Relaxed structures: Fm-3m Al(111) on R-3m B(10-11)

13 cells of Al(111) on 4 of B(10-11), with [13-4] along [1-210]; the film is strained by +0.3% and −3.4% in the plane and +1.5% along its normal. The learned potential PET-MAD placed the film on the substrate, for up to three pairs of terminations. DFT then relaxed up to 6 Å on each side of the interface, with the rest of the substrate held and the rest of the film rigid, and the same atoms of each slab alone.

The interface (Al78B192), relaxed in r2SCAN+rVV10:
270
Lattice="9.792 0 0 -4.896 8.805 0 0 0 43.2" pbc="T T F"
B 2.449 1.077 7.513
B 7.345 1.077 7.513
B 0.001 5.48 7.513
B 4.897 5.48 7.513
B 2.45 2.673 7.561
B 7.346 2.673 7.561
B 0.002 7.075 7.561
B 4.898 7.075 7.561
B 0.896 1.88 7.949
B 5.792 1.88 7.949
B -1.552 6.282 7.949
B 3.344 6.282 7.949
B -0.899 1.881 7.95
B 3.997 1.881 7.95
B -3.347 6.283 7.95
B 1.549 6.283 7.95
B 1.558 0.407 8.808
B 3.336 0.406 8.809
B 6.454 0.407 8.808
B 8.232 0.406 8.809
B -0.89 4.809 8.808
B 0.888 4.809 8.809
B 4.006 4.809 8.808
B 5.784 4.809 8.809
B -1.572 3.313 8.876
B 1.574 3.313 8.874
B 3.324 3.313 8.876
B 6.47 3.313 8.874
B -4.02 7.715 8.876
B -0.874 7.715 8.874
B 0.876 7.715 8.876
B 4.022 7.715 8.874
B -1.005 1.838 9.741
B 1.007 1.838 9.74
B 3.891 1.838 9.741
B 5.903 1.838 9.74
B -3.453 6.241 9.741
B -1.441 6.24 9.74
B 1.443 6.241 9.741
B 3.455 6.24 9.74
B 2.448 0.91 10.225
B 7.344 0.91 10.225
B 0 5.313 10.225
B 4.896 5.313 10.225
B 2.448 2.693 10.311
B 7.344 2.693 10.311
B 0 7.095 10.311
B 4.896 7.095 10.311
B 0.001 2.365 11.347
B 4.897 2.365 11.347
B -2.447 6.767 11.347
B 2.449 6.767 11.347
B 0 4.169 11.44
B 4.896 4.169 11.44
B -2.448 8.572 11.44
B 2.448 8.572 11.44
B -1.443 3.222 11.924
B 1.443 3.222 11.924
B 3.453 3.222 11.924
B 6.339 3.222 11.924
B -3.891 7.624 11.924
B -1.005 7.624 11.924
B 1.005 7.624 11.924
B 3.891 7.624 11.924
B -0.871 1.752 12.77
B 0.871 1.752 12.77
B 4.025 1.752 12.77
B 5.767 1.752 12.77
B -3.319 6.155 12.77
B -1.577 6.155 12.77
B 1.577 6.155 12.77
B 3.319 6.155 12.77
B 1.577 0.247 12.85
B 3.319 0.247 12.85
B 6.473 0.247 12.85
B 8.215 0.247 12.85
B -0.871 4.649 12.85
B 0.871 4.649 12.85
B 4.025 4.649 12.85
B 5.767 4.649 12.85
B -1.443 3.18 13.697
B 1.443 3.18 13.697
B 3.453 3.18 13.697
B 6.339 3.18 13.697
B -3.891 7.582 13.697
B -1.005 7.582 13.697
B 1.005 7.582 13.697
B 3.891 7.582 13.697
B 0 2.237 14.199
B 4.896 2.237 14.199
B -2.448 6.639 14.199
B 2.448 6.639 14.199
B 0 4.024 14.291
B 4.896 4.024 14.291
B -2.448 8.427 14.291
B 2.448 8.427 14.291
B 2.448 3.739 15.345
B 7.344 3.739 15.345
B 0 8.141 15.345
B 4.896 8.141 15.345
B 0 1.123 15.437
B 4.896 1.123 15.437
B -2.448 5.526 15.437
B 2.448 5.526 15.437
B 1.443 0.18 15.939
B 3.453 0.18 15.939
B 6.339 0.18 15.939
B 8.349 0.18 15.939
B -1.005 4.583 15.939
B 1.005 4.583 15.939
B 3.891 4.583 15.939
B 5.901 4.583 15.939
B -1.577 3.114 16.786
B 1.577 3.114 16.786
B 3.319 3.114 16.786
B 6.473 3.114 16.786
B -4.025 7.516 16.786
B -0.871 7.516 16.786
B 0.871 7.516 16.786
B 4.025 7.516 16.786
B -0.871 1.608 16.866
B 0.871 1.608 16.866
B 4.025 1.608 16.866
B 5.767 1.608 16.866
B -3.319 6.01 16.866
B -1.577 6.01 16.866
B 1.577 6.01 16.866
B 3.319 6.01 16.866
B 1.443 0.139 17.713
B 3.453 0.139 17.713
B 6.339 0.139 17.713
B 8.349 0.139 17.713
B -1.005 4.541 17.713
B 1.005 4.541 17.713
B 3.891 4.541 17.713
B 5.901 4.541 17.713
B 2.448 3.6 18.208
B 7.343 3.601 18.214
B 0.002 8.003 18.208
B 4.895 8.003 18.214
B 0 0.982 18.308
B 4.895 0.982 18.308
B -2.448 5.387 18.306
B 2.449 5.385 18.308
B 2.445 0.689 19.362
B 7.353 0.69 19.372
B 2.446 2.486 19.442
B -0.008 5.093 19.366
B 4.897 5.091 19.368
B 0.004 6.89 19.441
B 7.344 2.49 19.457
B 4.893 6.888 19.453
B 1.014 1.536 19.944
B 3.88 1.529 19.932
B 5.917 1.531 19.939
B 8.786 1.542 19.947
B -1.439 5.949 19.934
B 1.431 5.937 19.938
B 3.454 5.933 19.934
B 6.33 5.936 19.933
B 1.581 0.073 20.827
B 3.306 0.073 20.811
B 6.481 0.075 20.818
B 8.214 0.076 20.829
B -0.868 4.483 20.824
B 0.861 4.478 20.815
B 4.028 4.478 20.819
B 5.769 4.479 20.831
B -1.573 2.98 20.877
B 1.578 2.982 20.868
B 3.326 2.973 20.865
B 6.467 2.967 20.892
B -4.019 7.368 20.884
B -0.872 7.386 20.855
B 0.877 7.38 20.867
B 4.011 7.368 20.879
B 0.938 1.53 21.714
B 3.974 1.504 21.702
B 5.814 1.497 21.707
B 8.865 1.529 21.714
B -1.502 5.931 21.7
B 1.496 5.902 21.709
B 3.363 5.9 21.702
B 6.427 5.911 21.695
B -0.004 5.049 22.238
B 2.441 0.645 22.272
B 7.359 0.607 22.275
B 2.472 2.394 22.282
B 7.365 2.395 22.343
B 4.884 5.014 22.269
B -0.018 6.793 22.282
B 4.879 6.785 22.312
Al 4.423 3.343 23.936
Al 3.336 8.009 23.963
Al -3.772 8.459 23.986
Al -0.652 1.755 24.129
Al -1.909 6.431 24.08
Al 3.642 0.492 24.215
Al 6.256 1.183 24.201
Al 7.156 3.748 24.175
Al 2.529 5.373 24.223
Al -0.041 4.442 24.306
Al 5.247 5.897 24.339
Al 0.627 7.34 24.302
Al 1.89 2.669 24.356
Al 7.851 0.7 26.433
Al 0.737 1.331 26.549
Al 3.351 2.035 26.523
Al 5.955 2.747 26.489
Al -1.194 3.356 26.541
Al 4.069 4.729 26.506
Al -0.453 6.098 26.516
Al 4.829 7.484 26.52
Al -2.307 8.114 26.481
Al 5.216 0.012 26.584
Al 1.451 4.099 26.613
Al 6.726 5.42 26.596
Al 2.202 6.804 26.576
Al 9.345 0.222 28.874
Al 2.19 0.899 28.874
Al 4.826 1.576 28.874
Al 7.462 2.254 28.874
Al 0.307 2.931 28.874
Al 2.943 3.608 28.874
Al 5.579 4.286 28.874
Al -1.576 4.963 28.874
Al 1.06 5.64 28.874
Al 3.696 6.317 28.874
Al -3.459 6.995 28.874
Al -0.823 7.672 28.874
Al 1.813 8.349 28.874
Al 3.696 0.448 31.205
Al 6.332 1.125 31.205
Al -0.823 1.802 31.205
Al 1.813 2.479 31.205
Al 4.449 3.157 31.205
Al 7.086 3.834 31.205
Al -0.07 4.511 31.205
Al 2.566 5.189 31.205
Al 5.203 5.866 31.205
Al -1.953 6.543 31.205
Al 0.683 7.221 31.205
Al 3.32 7.898 31.205
Al -3.836 8.575 31.205
Al 7.862 0.648 33.531
Al 0.706 1.325 33.531
Al 3.342 2.003 33.531
Al 5.979 2.68 33.531
Al -1.177 3.357 33.531
Al 1.459 4.035 33.531
Al 4.096 4.712 33.531
Al 6.732 5.389 33.531
Al -0.424 6.067 33.531
Al 2.213 6.744 33.531
Al 4.849 7.421 33.531
Al -2.307 8.099 33.531
Al 0.329 8.776 33.531
Al 9.377 0.174 35.875
Al 2.221 0.851 35.875
Al 4.857 1.528 35.875
Al 7.494 2.206 35.875
Al 0.338 2.883 35.875
Al 2.974 3.56 35.875
Al 5.611 4.238 35.875
Al -1.545 4.915 35.875
Al 1.091 5.592 35.875
Al 3.728 6.27 35.875
Al -3.428 6.947 35.875
Al -0.792 7.624 35.875
Al 1.845 8.302 35.875

The strained slab of Fm-3m Al(111) alone (Al78), relaxed in r2SCAN+rVV10:
78
Lattice="9.792 0 0 -4.896 8.805 0 0 0 25.6" pbc="T T F"
Al 3.716 0.388 6.977
Al 6.353 1.065 6.977
Al -0.803 1.743 6.978
Al 1.833 2.421 6.977
Al 4.47 3.097 6.977
Al 7.106 3.775 6.977
Al -0.05 4.452 6.977
Al 2.587 5.13 6.977
Al 5.223 5.807 6.977
Al -1.933 6.484 6.977
Al 0.704 7.161 6.977
Al 3.34 7.839 6.977
Al -3.816 8.516 6.977
Al 7.868 0.593 9.33
Al 0.713 1.271 9.33
Al 3.349 1.948 9.33
Al 5.985 2.625 9.33
Al -1.171 3.303 9.33
Al 1.466 3.98 9.33
Al 4.102 4.657 9.33
Al 6.738 5.335 9.33
Al -0.417 6.012 9.33
Al 2.219 6.689 9.33
Al 4.855 7.367 9.33
Al -2.3 8.044 9.33
Al 0.336 8.721 9.33
Al 9.379 0.12 11.634
Al 2.223 0.797 11.634
Al 4.859 1.475 11.634
Al 7.495 2.152 11.634
Al 0.34 2.829 11.634
Al 2.976 3.506 11.634
Al 5.612 4.184 11.634
Al -1.543 4.861 11.634
Al 1.093 5.538 11.634
Al 3.729 6.216 11.634
Al -3.426 6.893 11.634
Al -0.79 7.57 11.634
Al 1.846 8.248 11.634
Al 3.729 0.346 13.966
Al 6.366 1.023 13.966
Al -0.79 1.7 13.966
Al 1.846 2.378 13.966
Al 4.483 3.055 13.966
Al 7.119 3.732 13.966
Al -0.037 4.41 13.966
Al 2.599 5.087 13.966
Al 5.236 5.764 13.966
Al -1.92 6.442 13.966
Al 0.716 7.119 13.966
Al 3.353 7.796 13.966
Al -3.803 8.473 13.966
Al 7.895 0.546 16.292
Al 0.739 1.224 16.292
Al 3.376 1.901 16.292
Al 6.012 2.578 16.292
Al -1.144 3.256 16.292
Al 1.493 3.933 16.292
Al 4.129 4.61 16.292
Al 6.765 5.288 16.292
Al -0.391 5.965 16.292
Al 2.246 6.642 16.292
Al 4.882 7.319 16.292
Al -2.274 7.997 16.292
Al 0.363 8.674 16.292
Al 9.41 0.072 18.636
Al 2.254 0.749 18.636
Al 4.891 1.427 18.636
Al 7.527 2.104 18.636
Al 0.371 2.781 18.636
Al 3.007 3.459 18.636
Al 5.644 4.136 18.636
Al -1.512 4.813 18.636
Al 1.124 5.49 18.636
Al 3.761 6.168 18.636
Al -3.395 6.845 18.636
Al -0.759 7.522 18.636
Al 1.878 8.2 18.636
